Relaxed structures from a DFT study of a Si vacancy near the interface of SiO2 on Si(110)

They can include metastable forms and reference structures, such as a clean host or a free molecule. Learned potentials proposed many of the starting structures, and made any amorphous part.

A periodic cell (H6O73Si151, charge -4), relaxed in r2SCAN:
230
Lattice="10.8886 0 0 0 11.5491 0 -0.1241 0.8352 31.0585" pbc="T T T"
Si 1.526 4.101 0.564
Si 1.508 0.324 0.656
Si 7.942 2.168 0.665
Si 2.877 6.048 0.721
Si 7.978 6.091 0.663
Si 1.448 7.902 0.709
Si 2.914 2.209 0.808
Si 2.737 9.876 0.751
Si 8.078 9.934 0.844
Si 6.636 0.22 0.866
Si 6.69 4.144 0.891
Si 6.698 8.04 0.886
Si 0.025 0.305 2.531
Si 9.51 2.207 2.472
Si 0.042 4.12 2.463
Si 9.525 6.043 2.478
Si 0.005 7.96 2.583
Si 4.081 6.038 2.737
Si 4.009 9.889 2.736
Si 9.55 9.915 2.655
Si 5.363 0.257 2.799
Si 4.064 2.217 2.827
Si 5.426 4.123 2.837
Si 5.397 7.993 2.804
Si 8.199 2.204 4.503
Si 1.296 4.13 4.515
Si 8.204 6.039 4.501
Si 1.307 0.29 4.553
Si 6.829 0.277 4.622
Si 2.67 6.043 4.607
Si 1.31 7.965 4.574
Si 6.842 7.968 4.635
Si 2.65 9.901 4.624
Si 8.191 9.902 4.597
Si 2.658 2.213 4.671
Si 6.841 4.125 4.675
Si -0.019 0.28 6.503
Si 5.438 0.287 6.531
Si 9.506 2.201 6.479
Si -0.023 4.13 6.476
Si 4.073 6.035 6.521
Si 9.5 6.052 6.483
Si -0.018 7.966 6.521
Si 5.438 7.967 6.534
Si 4.074 9.901 6.515
Si 9.52 9.898 6.533
Si 4.075 2.223 6.559
Si 5.476 4.131 6.612
Si 1.376 0.293 8.422
Si 8.135 2.234 8.416
Si 1.361 4.129 8.408
Si 8.132 6.021 8.42
Si 1.371 7.956 8.438
Si 2.715 9.898 8.443
Si 8.132 9.897 8.437
Si 6.79 0.292 8.459
Si 2.747 2.218 8.5
Si 2.755 6.036 8.476
Si 6.783 7.958 8.469
Si 6.733 4.127 8.615
Si -0.041 0.299 10.32
Si 10.833 4.132 10.299
Si -0.033 7.952 10.339
Si 9.52 9.898 10.345
Si 5.41 0.308 10.376
Si 9.456 2.208 10.374
Si 4.178 2.33 10.387
Si 4.186 5.925 10.371
Si 9.455 6.053 10.378
Si 5.413 7.947 10.394
Si 4.09 9.901 10.364
Si 5.771 4.127 10.861
Si 6.859 0.348 12.233
Si 2.71 2.2 12.23
Si 7.894 2.507 12.158
Si 1.342 4.129 12.206
Si 7.892 5.731 12.154
Si 2.728 6.044 12.224
Si 8.11 9.893 12.238
Si 1.337 11.831 12.238
Si 6.859 7.895 12.266
Si 1.348 7.96 12.26
Si 2.69 9.899 12.272
Si 5.589 4.102 13.779
Si 9.434 2.211 13.967
Si 9.413 6.04 13.982
Si 4.128 2.263 14.109
Si 10.814 4.122 14.092
Si 4.147 5.978 14.11
Si 9.502 9.891 14.138
Si 5.413 11.847 14.106
Si 10.822 11.851 14.135
Si 10.821 7.937 14.159
Si 5.411 7.961 14.154
Si 4.065 9.901 14.201
Si 1.452 4.104 15.907
Si 6.721 4.09 15.898
Si 8.06 6.022 15.921
Si 2.773 2.163 16.014
Si 8.194 2.225 15.96
Si 2.726 6.059 15.978
Si 8.064 9.902 16.02
Si 6.779 11.863 16.028
Si 1.295 7.955 16.106
Si 6.702 7.972 16.145
Si 2.658 9.894 16.137
Si 1.313 11.851 16.065
Si 9.485 5.928 17.747
Si 0.168 4.19 17.799
Si 9.62 2.331 17.859
Si 5.482 4.107 17.904
Si 4.032 5.962 17.912
Si 10.663 7.96 17.949
Si 9.404 9.964 17.916
Si 4.119 2.198 17.957
Si -0.061 11.825 17.988
Si 5.442 11.8 17.966
Si 5.274 7.93 18.1
Si 3.975 9.971 18.121
O 8.616 2.749 19.128
O 8.614 5.511 19.116
H 3.257 2.221 19.184
O 6.369 4.127 19.336
O 0.971 4.339 19.274
O 3.137 5.889 19.317
O 8.528 10.088 19.34
O 6.388 11.702 19.342
O 0.822 11.62 19.395
O 3.101 10.266 19.537
Si 7.95 4.132 19.643
O 6.084 7.66 19.567
Si 1.896 5.325 20.157
Si 0.265 7.912 20.219
Si 7.416 10.837 20.216
Si 1.729 10.65 20.31
O 1.058 6.579 20.752
O 1.005 9.271 20.761
H 9.846 7.902 20.915
Si 6.112 8.176 21.074
O 6.671 9.693 21.11
O 8.238 4.122 21.232
O 8.078 11.867 21.297
O 2.449 4.508 21.452
O 1.909 11.432 21.734
O 4.638 8.21 21.78
O 6.974 7.199 22.082
O 4.922 3.967 22.341
O 3.066 2.092 22.367
Si 3.321 3.686 22.49
Si 8.702 4.585 22.674
Si 7.68 0.814 22.77
O 6.584 1.994 22.783
O 9.181 6.138 22.792
Si 2.055 0.961 22.915
O 9.937 3.697 23.21
Si 8.101 7.258 23.253
O 0.679 1.661 23.428
Si 6.065 3.406 23.354
Si 4.466 8.324 23.377
O 8.431 8.854 23.431
O 9.003 1.257 23.573
O 7.352 4.364 23.576
O 7.003 11.151 23.574
O 3.241 9.289 23.756
H 0.421 9.587 23.914
Si 10.182 2.283 23.953
O 2.918 4.046 24.037
O 4.119 6.858 23.997
O 5.834 8.897 24.049
Si 7.239 9.695 24.182
O 2.656 11.762 24.233
O 0.828 9.866 24.738
O 5.33 3.266 24.806
O 7.821 6.845 24.822
Si 2.404 10.246 24.755
Si 3.881 3.788 25.321
Si 3.593 6.688 25.524
O 10.106 2.542 25.562
O 1.992 6.939 25.615
O 7.627 9.909 25.74
O 10.267 7.143 25.925
O 9.04 4.877 26.126
O 3.992 5.22 26.081
Si 8.788 6.476 26.074
O 3.256 2.669 26.289
O 2.89 10.048 26.291
H 6.703 12.234 26.276
O 4.343 7.833 26.371
Si 9.457 3.441 26.747
Si 0.797 7.051 26.698
Si 6.804 10.863 26.776
O 5.341 10.241 26.951
Si 4.079 9.269 27.072
O 8.136 2.79 27.43
O 8.101 7.043 27.419
O 1.377 1.309 27.586
Si 2.656 2.28 27.731
O 0.881 5.772 27.665
O 1.032 8.311 27.667
O 10.49 3.598 27.985
O 7.511 10.849 28.224
O 9.883 12.017 28.369
O 2.189 3.644 28.471
O 9.715 9.417 28.517
O 3.754 1.49 28.62
Si 0.807 4.478 28.609
O 3.866 8.904 28.632
O 7.377 4.953 28.689
Si 7.451 3.356 28.796
Si 7.401 6.552 28.792
Si 0.561 12.119 28.773
O 5.924 2.847 28.859
O 5.886 7.132 28.857
Si 0.394 9.173 28.863
O 1.142 10.612 28.907
Si 8.953 10.793 28.911
Si 4.806 2.061 29.717
Si 4.759 7.997 29.654
O 8.302 2.922 30.108
O 8.281 6.988 30.085
O 0.703 1.329 30.189
O 0.58 4.871 30.153
O 0.527 8.5 30.315
O 3.753 7.009 30.442
O 8.849 10.879 30.507
O 5.541 0.899 30.558
O 5.542 8.998 30.642
H 3.531 10.714 30.646
O 3.99 3.037 30.705
H 5.617 5.033 30.803

A periodic cell (H6O73Si151, charge -4), relaxed in r2SCAN:
230
Lattice="10.8886 0 0 0 11.5491 0 -0.1241 0.8352 31.0585" pbc="T T T"
Si 1.542 4.102 0.571
Si 1.548 0.324 0.665
Si 7.976 2.174 0.668
Si 2.895 6.046 0.732
Si 8.037 6.099 0.658
Si 1.472 7.904 0.711
Si 2.942 2.216 0.821
Si 2.771 9.871 0.768
Si 8.098 9.934 0.846
Si 6.663 0.227 0.867
Si 6.738 4.158 0.895
Si 6.731 8.028 0.893
Si 0.054 0.302 2.535
Si 9.545 2.207 2.475
Si 0.059 4.134 2.464
Si 9.543 6.049 2.474
Si 0.027 7.956 2.576
Si 4.114 6.044 2.739
Si 9.578 9.909 2.652
Si 5.39 0.258 2.803
Si 4.104 2.22 2.834
Si 5.463 4.134 2.83
Si 5.435 7.993 2.817
Si 4.043 9.882 2.754
Si 8.24 2.199 4.507
Si 1.308 4.137 4.525
Si 8.273 6.035 4.535
Si 1.336 0.291 4.562
Si 6.868 0.27 4.621
Si 2.695 6.045 4.605
Si 1.323 7.96 4.58
Si 2.674 9.893 4.639
Si 8.23 9.892 4.61
Si 2.678 2.22 4.666
Si 6.893 4.133 4.658
Si 6.886 7.951 4.654
Si 0.017 0.273 6.519
Si 5.468 0.273 6.524
Si 4.106 2.21 6.549
Si 9.549 2.2 6.485
Si 0.003 4.143 6.494
Si 4.102 6.042 6.515
Si 0.011 7.95 6.538
Si 4.107 9.885 6.53
Si 9.556 9.888 6.55
Si 5.495 4.131 6.563
Si 9.511 6.05 6.557
Si 5.489 7.957 6.563
Si 1.406 0.271 8.446
Si 6.822 0.267 8.449
Si 8.175 2.203 8.417
Si 1.374 4.13 8.43
Si 2.755 2.214 8.474
Si 6.837 4.146 8.501
Si 2.759 6.045 8.454
Si 6.83 7.938 8.512
Si 1.38 7.961 8.462
Si 2.766 9.877 8.477
Si 8.172 9.88 8.457
Si 8.238 6.045 8.553
Si 9.54 2.208 10.34
Si -0.008 4.157 10.337
Si -0.007 11.812 10.345
Si 4.135 2.22 10.393
Si 4.122 6.042 10.388
Si 0.001 7.927 10.377
Si 4.133 9.855 10.419
Si 9.542 9.868 10.374
Si 5.448 11.812 10.365
Si 5.531 4.15 10.466
Si 5.536 7.931 10.492
Si 9.477 6.042 10.604
Si 2.689 2.199 12.252
Si 8.148 2.218 12.251
Si 1.322 4.118 12.27
Si 2.691 6.048 12.26
Si 1.317 7.97 12.33
Si 2.703 9.874 12.3
Si 8.166 9.875 12.29
Si 1.353 11.807 12.27
Si 6.829 11.812 12.26
Si 6.963 4.27 12.371
Si 6.955 7.851 12.426
Si 8.61 6.064 13.042
Si 10.672 4.335 14.04
Si 4.072 2.172 14.139
Si 9.591 2.235 14.099
Si 5.417 4.091 14.148
Si 10.65 7.729 14.101
Si 4.094 6.059 14.154
Si 5.422 7.998 14.224
Si 9.569 9.832 14.176
Si 4.04 9.898 14.243
Si -0.039 11.805 14.182
Si 5.418 11.812 14.155
Si 8.081 6.062 15.574
Si 1.381 4.107 15.818
Si 2.733 2.184 16.049
Si 8.193 2.213 15.984
Si 6.791 4.135 16.043
Si 2.66 6.054 16.007
Si 1.218 7.949 16.014
Si 8.071 9.883 16.018
Si 1.328 11.842 16.1
Si 6.792 11.847 16.056
Si 6.718 7.94 16.192
Si 2.63 9.864 16.167
Si 9.452 5.927 17.495
Si 0.138 4.201 17.731
Si 9.608 2.336 17.871
Si 3.994 5.972 17.934
Si 10.637 7.928 17.89
Si 9.409 9.956 17.908
Si 4.107 2.184 17.977
Si 5.443 4.111 17.976
Si -0.072 11.831 18.006
Si 5.433 11.787 17.978
Si 5.265 7.926 18.126
Si 3.959 9.958 18.142
O 8.456 5.516 18.785
O 8.591 2.775 19.124
H 3.225 2.193 19.19
O 0.916 4.383 19.216
O 3.102 5.899 19.337
O 8.534 10.075 19.334
O 6.396 11.693 19.341
O 6.331 4.118 19.402
O 0.812 11.648 19.41
O 3.087 10.282 19.55
Si 7.938 4.194 19.555
O 6.055 7.647 19.599
Si 1.838 5.329 20.143
Si 0.21 7.896 20.173
Si 7.429 10.831 20.213
Si 1.702 10.645 20.311
O 0.999 6.576 20.748
O 0.958 9.258 20.684
H 9.784 7.899 20.857
O 8.382 4.359 21.096
Si 6.094 8.19 21.095
O 6.677 9.697 21.11
O 8.097 11.865 21.284
O 2.367 4.476 21.427
O 1.882 11.399 21.747
O 4.619 8.259 21.796
O 6.948 7.218 22.113
O 3.033 2.073 22.345
O 4.866 3.974 22.269
Si 3.272 3.67 22.454
Si 8.724 4.67 22.606
Si 7.665 0.847 22.736
O 6.584 2.042 22.681
O 9.2 6.215 22.829
Si 2.016 0.95 22.909
O 9.908 3.73 23.166
Si 6.045 3.448 23.256
Si 8.083 7.302 23.275
O 0.645 1.683 23.389
O 7.324 4.426 23.424
Si 4.439 8.363 23.392
O 8.391 8.9 23.445
O 6.958 11.205 23.549
O 8.962 1.306 23.568
O 3.185 9.288 23.78
Si 10.158 2.32 23.921
O 2.904 4.037 24.009
O 4.117 6.883 23.996
O 5.795 8.96 24.069
Si 7.204 9.757 24.179
O 2.618 11.787 24.249
H 0.421 9.153 24.504
O 5.347 3.313 24.729
O 0.782 10.017 24.71
O 7.806 6.872 24.839
Si 2.379 10.274 24.778
Si 3.893 3.793 25.277
O 10.11 2.583 25.531
Si 3.589 6.699 25.518
O 1.983 6.957 25.605
O 7.615 9.987 25.727
O 10.276 7.18 25.915
O 9.057 4.907 26.126
O 3.979 5.222 26.05
Si 8.792 6.503 26.074
H 6.621 0.722 26.308
O 3.313 2.661 26.261
O 2.918 10.066 26.3
O 4.334 7.831 26.383
Si 9.473 3.463 26.735
Si 0.801 7.058 26.707
Si 6.792 10.902 26.796
O 5.365 10.215 27.011
Si 4.085 9.266 27.094
O 8.156 2.808 27.423
O 8.112 7.074 27.417
O 1.415 1.322 27.573
Si 2.699 2.292 27.704
O 0.878 5.785 27.67
O 1.043 8.331 27.654
O 10.519 3.601 27.966
O 7.547 10.906 28.218
O 2.227 3.666 28.422
O 9.924 12.047 28.382
O 9.743 9.449 28.516
O 3.788 1.507 28.61
Si 0.835 4.475 28.598
O 7.407 4.969 28.678
O 3.86 8.891 28.651
Si 7.475 3.372 28.795
Si 7.41 6.568 28.786
O 5.887 7.127 28.846
Si 0.607 12.138 28.77
O 5.948 2.868 28.861
Si 0.42 9.196 28.86
O 1.18 10.627 28.897
Si 8.983 10.827 28.913
Si 4.83 2.079 29.717
Si 4.77 7.987 29.664
O 8.325 2.932 30.105
O 0.623 4.852 30.146
O 8.292 7.018 30.066
O 0.766 1.342 30.188
O 0.568 8.512 30.304
O 3.772 6.991 30.453
O 8.868 10.899 30.508
O 5.565 0.919 30.56
O 4.002 3.05 30.702
O 5.564 8.978 30.652
H 3.571 10.714 30.666
H 5.663 5.03 30.809

A periodic cell (H6O73Si151, charge -4), relaxed in r2SCAN:
230
Lattice="10.8886 0 0 0 11.5491 0 -0.1241 0.8352 31.0585" pbc="T T T"
Si 1.501 4.116 0.569
Si 1.489 0.343 0.664
Si 7.913 2.176 0.674
Si 2.852 6.06 0.72
Si 7.954 6.099 0.676
Si 1.429 7.916 0.72
Si 2.896 2.224 0.803
Si 2.71 9.891 0.758
Si 8.052 9.943 0.849
Si 6.611 0.23 0.869
Si 6.664 4.152 0.913
Si 6.678 8.052 0.892
Si -0.007 0.316 2.535
Si 9.476 2.219 2.487
Si 0.011 4.135 2.466
Si 9.5 6.062 2.486
Si 10.869 7.975 2.587
Si 4.052 6.056 2.737
Si 3.972 9.902 2.746
Si 9.514 9.923 2.66
Si 5.335 0.271 2.802
Si 4.039 2.232 2.825
Si 5.368 8.011 2.806
Si 5.396 4.141 2.854
Si 8.157 2.214 4.512
Si 1.266 4.139 4.517
Si 8.162 6.05 4.515
Si 1.269 0.297 4.554
Si 6.795 0.288 4.625
Si 2.632 6.05 4.599
Si 1.268 7.968 4.579
Si 6.797 7.975 4.644
Si 2.607 9.903 4.63
Si 8.148 9.908 4.589
Si 2.616 2.219 4.653
Si 6.812 4.141 4.691
Si 5.391 0.274 6.526
Si 10.816 0.285 6.502
Si 4.02 2.205 6.541
Si 9.456 2.213 6.492
Si 10.823 4.128 6.472
Si 4.024 6.032 6.512
Si 9.45 6.041 6.502
Si 5.394 7.961 6.543
Si 10.816 7.963 6.523
Si 4.019 9.9 6.528
Si 9.47 9.902 6.526
Si 5.412 4.114 6.61
Si 1.295 0.282 8.434
Si 6.748 0.273 8.448
Si 8.089 2.212 8.441
Si 1.287 4.118 8.414
Si 2.664 6.038 8.432
Si 8.089 6.021 8.45
Si 1.303 7.959 8.445
Si 8.099 9.89 8.441
Si 2.664 2.196 8.452
Si 6.745 7.959 8.473
Si 2.656 9.896 8.457
Si 6.698 4.112 8.593
Si 10.797 4.12 10.341
Si 4.036 6.015 10.341
Si 9.494 9.884 10.337
Si 5.391 0.278 10.372
Si 10.794 0.298 10.359
Si 4.037 2.219 10.353
Si 9.387 2.219 10.415
Si 9.396 6.024 10.419
Si 5.394 7.95 10.401
Si 10.813 7.934 10.363
Si 4.048 9.888 10.37
Si 5.415 4.121 10.607
Si 1.344 4.118 12.222
Si 8.135 9.873 12.245
Si 1.324 11.815 12.248
Si 2.701 2.175 12.276
Si 7.946 2.331 12.341
Si 7.943 5.863 12.326
Si 2.714 6.05 12.272
Si 6.805 7.94 12.307
Si 1.332 7.956 12.263
Si 2.679 9.888 12.292
Si 6.807 11.811 12.263
Si 6.192 4.089 13.039
Si 4.329 2.383 13.972
Si 4.321 5.861 13.998
Si 9.508 2.173 14.104
Si -0.035 4.114 14.129
Si 9.48 6.054 14.111
Si 5.388 11.845 14.13
Si 5.383 7.949 14.189
Si -0.022 7.953 14.188
Si 4.066 9.895 14.223
Si 9.514 9.879 14.168
Si -0.02 11.81 14.172
Si 6.751 4.068 15.71
Si 2.921 2.195 15.886
Si 1.542 4.098 15.896
Si 2.855 6.025 15.872
Si 8.209 2.229 16.043
Si 8.071 5.99 15.992
Si 8.084 9.892 16.043
Si 6.802 11.854 16.026
Si 1.381 7.92 16.096
Si 1.415 11.88 16.054
Si 6.727 7.958 16.152
Si 2.691 9.888 16.157
Si 5.586 4.093 17.769
Si 0.237 4.181 17.779
Si 4.106 5.922 17.849
Si 9.551 5.925 17.769
Si 4.191 2.212 17.883
Si 9.691 2.324 17.891
Si 10.732 7.957 17.934
Si 9.472 9.972 17.908
Si 0.022 11.836 17.976
Si 5.475 11.79 17.962
Si 5.303 7.908 18.103
Si 4.016 9.957 18.139
H 3.285 2.281 19.077
O 8.77 2.752 19.219
O 6.491 4.114 19.189
O 8.756 5.504 19.181
O 3.207 5.81 19.247
O 1.009 4.324 19.268
O 8.606 10.115 19.34
O 6.439 11.696 19.327
O 0.893 11.608 19.384
Si 8.032 4.131 19.645
O 6.104 7.633 19.571
O 3.158 10.252 19.565
Si 1.967 5.304 20.121
Si 0.334 7.9 20.203
Si 7.466 10.836 20.208
Si 1.778 10.642 20.322
O 1.167 6.585 20.71
O 1.044 9.267 20.765
H 9.917 7.852 20.901
Si 6.141 8.168 21.072
O 6.72 9.678 21.082
O 8.151 4.145 21.257
O 8.098 11.866 21.304
O 2.507 4.5 21.427
O 1.931 11.43 21.745
O 4.668 8.22 21.781
O 6.994 7.194 22.087
O 3.087 2.087 22.368
O 4.956 3.954 22.353
Si 3.353 3.68 22.485
Si 8.689 4.574 22.685
Si 7.699 0.798 22.783
O 6.606 1.979 22.815
O 9.188 6.121 22.813
Si 2.072 0.964 22.923
O 9.929 3.668 23.175
Si 8.113 7.251 23.265
O 0.695 1.665 23.434
Si 6.081 3.391 23.383
Si 4.483 8.326 23.377
O 8.451 8.845 23.442
O 9.025 1.224 23.591
O 7.367 4.345 23.628
O 7.013 11.13 23.57
O 3.267 9.305 23.751
H 0.446 9.582 23.884
Si 10.189 2.274 23.952
O 2.93 4.05 24.024
O 4.112 6.864 23.995
O 5.854 8.88 24.059
Si 7.256 9.682 24.193
O 2.67 11.769 24.243
O 0.841 9.864 24.712
Si 2.416 10.248 24.749
O 5.324 3.253 24.825
O 7.817 6.847 24.833
Si 3.874 3.789 25.322
Si 3.587 6.694 25.523
O 10.102 2.558 25.558
O 1.987 6.951 25.622
O 7.637 9.907 25.751
O 10.26 7.157 25.934
O 9.04 4.888 26.137
O 3.984 5.224 26.077
Si 8.784 6.485 26.088
O 3.228 2.68 26.287
O 2.884 10.045 26.29
H 6.707 12.233 26.268
O 4.342 7.834 26.373
Si 0.791 7.064 26.707
Si 9.452 3.449 26.75
Si 6.802 10.865 26.776
O 5.337 10.243 26.938
Si 4.076 9.272 27.07
O 8.13 2.8 27.437
O 8.094 7.05 27.433
O 1.357 1.322 27.596
Si 2.639 2.292 27.734
O 0.873 5.782 27.669
O 1.021 8.323 27.679
O 10.485 3.604 27.988
O 7.494 10.856 28.232
O 9.863 12.028 28.375
O 2.179 3.656 28.479
O 9.699 9.428 28.524
O 3.739 1.501 28.618
Si 0.797 4.489 28.614
O 3.858 8.917 28.631
O 7.344 4.961 28.689
Si 7.439 3.365 28.802
Si 7.385 6.558 28.802
Si 0.541 12.132 28.783
O 5.918 2.839 28.865
O 5.874 7.149 28.868
Si 0.377 9.186 28.872
O 1.124 10.625 28.915
Si 8.936 10.803 28.92
Si 4.788 2.068 29.72
Si 4.74 8.008 29.661
O 8.291 2.95 30.12
O 8.264 6.982 30.099
O 0.675 1.341 30.2
O 0.562 4.883 30.157
O 0.503 8.515 30.326
O 3.728 7.018 30.439
O 8.833 10.893 30.516
O 5.505 0.901 30.569
O 3.974 3.054 30.703
O 5.507 9.009 30.659
H 3.517 10.739 30.662
H 5.581 5.043 30.834

A periodic cell (H6O73Si151, charge -3, net moment 1 μB), relaxed in r2SCAN:
230
Lattice="10.8886 0 0 0 11.5491 0 -0.1241 0.8352 31.0585" pbc="T T T"
Si 1.493 4.107 0.564
Si 1.478 0.333 0.663
Si 7.904 2.168 0.674
Si 2.842 6.054 0.717
Si 7.938 6.093 0.678
Si 1.414 7.908 0.713
Si 2.887 2.216 0.803
Si 2.699 9.881 0.759
Si 8.043 9.936 0.843
Si 6.599 0.22 0.868
Si 6.651 4.144 0.908
Si 6.662 8.046 0.894
Si 10.872 0.31 2.537
Si 9.467 2.212 2.49
Si 0.001 4.127 2.467
Si 9.486 6.051 2.495
Si 10.856 7.967 2.587
Si 4.042 6.047 2.736
Si 3.962 9.895 2.748
Si 9.508 9.918 2.659
Si 5.323 0.262 2.802
Si 4.028 2.223 2.825
Si 5.355 8.003 2.811
Si 5.385 4.132 2.853
Si 8.148 2.209 4.519
Si 1.254 4.135 4.516
Si 8.154 6.047 4.522
Si 1.259 0.294 4.558
Si 6.782 0.282 4.626
Si 2.626 6.047 4.598
Si 1.261 7.965 4.579
Si 6.788 7.975 4.647
Si 2.599 9.903 4.635
Si 8.143 9.907 4.594
Si 2.609 2.216 4.655
Si 6.798 4.135 4.694
Si 5.384 0.279 6.531
Si 10.81 0.285 6.507
Si 4.017 2.212 6.541
Si 9.45 2.211 6.5
Si 10.815 4.129 6.474
Si 4.019 6.037 6.511
Si 9.446 6.044 6.508
Si 5.386 7.968 6.547
Si 10.811 7.965 6.522
Si 4.009 9.902 6.533
Si 9.467 9.902 6.529
Si 5.407 4.122 6.618
Si 1.287 0.29 8.439
Si 2.659 2.203 8.45
Si 1.282 4.123 8.415
Si 2.66 6.044 8.43
Si 1.293 7.959 8.445
Si 8.096 9.895 8.442
Si 6.745 0.279 8.451
Si 8.085 2.221 8.451
Si 8.085 6.025 8.458
Si 6.742 7.963 8.473
Si 2.648 9.899 8.468
Si 6.692 4.12 8.61
Si 4.037 2.224 10.346
Si 10.794 4.127 10.344
Si 4.038 6.02 10.334
Si 9.495 9.892 10.337
Si 5.393 0.284 10.374
Si 10.789 0.311 10.366
Si 9.376 2.235 10.433
Si 9.383 6.021 10.435
Si 10.802 7.935 10.368
Si 5.396 7.954 10.402
Si 4.053 9.893 10.371
Si 5.406 4.124 10.635
Si 1.344 4.126 12.22
Si 8.147 9.88 12.247
Si 1.327 11.817 12.246
Si 2.694 2.18 12.259
Si 2.71 6.06 12.256
Si 1.334 7.968 12.259
Si 6.814 7.953 12.305
Si 2.686 9.894 12.289
Si 6.816 11.812 12.26
Si 7.934 2.339 12.367
Si 7.937 5.872 12.357
Si 6.147 4.088 13.132
Si 4.324 2.358 13.949
Si 4.32 5.896 13.976
Si 9.522 2.175 14.106
Si -0.028 4.121 14.129
Si 9.5 6.069 14.115
Si 5.404 11.836 14.126
Si -0.006 7.966 14.188
Si 5.399 7.969 14.187
Si 4.068 9.902 14.222
Si 9.523 9.886 14.17
Si -0.007 11.813 14.171
Si 6.805 4.079 15.683
Si 2.935 2.206 15.882
Si 1.552 4.104 15.889
Si 2.867 6.025 15.864
Si 8.232 2.223 16.047
Si 8.095 6.014 15.994
Si 8.095 9.9 16.044
Si 1.433 11.888 16.047
Si 6.811 11.859 16.024
Si 1.402 7.93 16.088
Si 6.735 7.969 16.156
Si 2.709 9.897 16.161
Si 5.59 4.101 17.725
Si 0.252 4.186 17.774
Si 4.117 5.931 17.839
Si 9.573 5.934 17.77
Si 4.208 2.216 17.875
Si 9.707 2.331 17.9
Si 10.755 7.962 17.926
Si 9.491 9.978 17.904
Si 0.041 11.844 17.974
Si 5.492 11.793 17.965
Si 5.312 7.915 18.109
Si 4.028 9.964 18.148
H 3.3 2.311 19.064
O 6.535 4.126 19.108
O 8.803 2.765 19.233
O 8.791 5.516 19.187
O 3.224 5.796 19.234
O 1.023 4.325 19.259
O 8.632 10.12 19.336
O 6.468 11.701 19.315
O 0.91 11.616 19.378
Si 8.053 4.145 19.638
O 6.106 7.626 19.572
O 3.169 10.261 19.567
Si 1.983 5.3 20.116
Si 0.348 7.9 20.2
Si 7.487 10.836 20.207
Si 1.786 10.648 20.325
O 1.189 6.588 20.696
O 1.051 9.27 20.752
H 9.928 7.843 20.889
Si 6.146 8.168 21.074
O 6.731 9.675 21.064
O 8.115 4.168 21.249
O 8.112 11.863 21.305
O 2.517 4.497 21.419
O 1.928 11.429 21.747
O 4.673 8.226 21.779
O 6.998 7.194 22.085
O 4.959 3.945 22.348
O 3.087 2.083 22.362
Si 3.357 3.675 22.484
Si 8.675 4.573 22.68
Si 7.704 0.79 22.784
O 6.617 1.977 22.809
O 9.185 6.116 22.815
Si 2.071 0.965 22.926
O 9.911 3.651 23.15
Si 8.114 7.249 23.269
O 0.694 1.671 23.43
Si 6.081 3.382 23.383
Si 4.484 8.327 23.377
O 8.453 8.843 23.443
O 9.027 1.205 23.6
O 7.361 4.344 23.63
O 7.006 11.122 23.559
O 3.271 9.31 23.75
Si 10.183 2.27 23.946
H 0.437 9.594 23.887
O 2.929 4.046 24.02
O 4.106 6.865 23.99
O 5.856 8.873 24.06
Si 7.256 9.679 24.194
O 2.665 11.77 24.246
O 0.841 9.857 24.717
O 5.319 3.239 24.821
O 7.815 6.847 24.836
Si 2.414 10.248 24.75
Si 3.872 3.783 25.318
Si 3.585 6.688 25.519
O 10.098 2.565 25.551
O 1.985 6.941 25.623
O 7.636 9.913 25.75
O 10.257 7.152 25.94
O 9.029 4.886 26.143
O 3.987 5.219 26.071
Si 8.779 6.484 26.091
O 3.22 2.679 26.287
O 2.882 10.042 26.291
H 6.692 12.233 26.271
O 4.339 7.827 26.373
Si 9.447 3.447 26.747
Si 0.79 7.058 26.707
Si 6.795 10.864 26.775
O 5.336 10.233 26.944
Si 4.073 9.264 27.067
O 8.128 2.795 27.44
O 8.09 7.047 27.439
O 1.353 1.316 27.598
Si 2.634 2.289 27.731
O 0.872 5.782 27.678
O 1.02 8.32 27.678
O 10.481 3.599 27.987
O 7.487 10.857 28.233
O 9.858 12.024 28.381
O 2.174 3.649 28.486
O 9.693 9.423 28.522
O 3.736 1.498 28.616
Si 0.792 4.483 28.612
O 3.852 8.908 28.63
O 7.359 4.955 28.713
Si 7.441 3.358 28.805
Si 7.385 6.555 28.806
Si 0.536 12.127 28.783
O 5.916 2.843 28.874
O 5.87 7.135 28.879
Si 0.372 9.181 28.867
O 1.118 10.62 28.926
Si 8.929 10.798 28.916
Si 4.783 2.064 29.717
Si 4.733 8 29.658
O 8.286 2.93 30.128
O 8.258 6.988 30.11
O 0.669 1.337 30.203
O 0.552 4.872 30.159
O 0.493 8.507 30.323
O 3.719 7.013 30.443
O 8.823 10.879 30.515
O 5.501 0.897 30.569
O 3.966 3.041 30.708
O 5.498 9 30.661
H 3.508 10.722 30.666
H 5.564 5.036 30.834
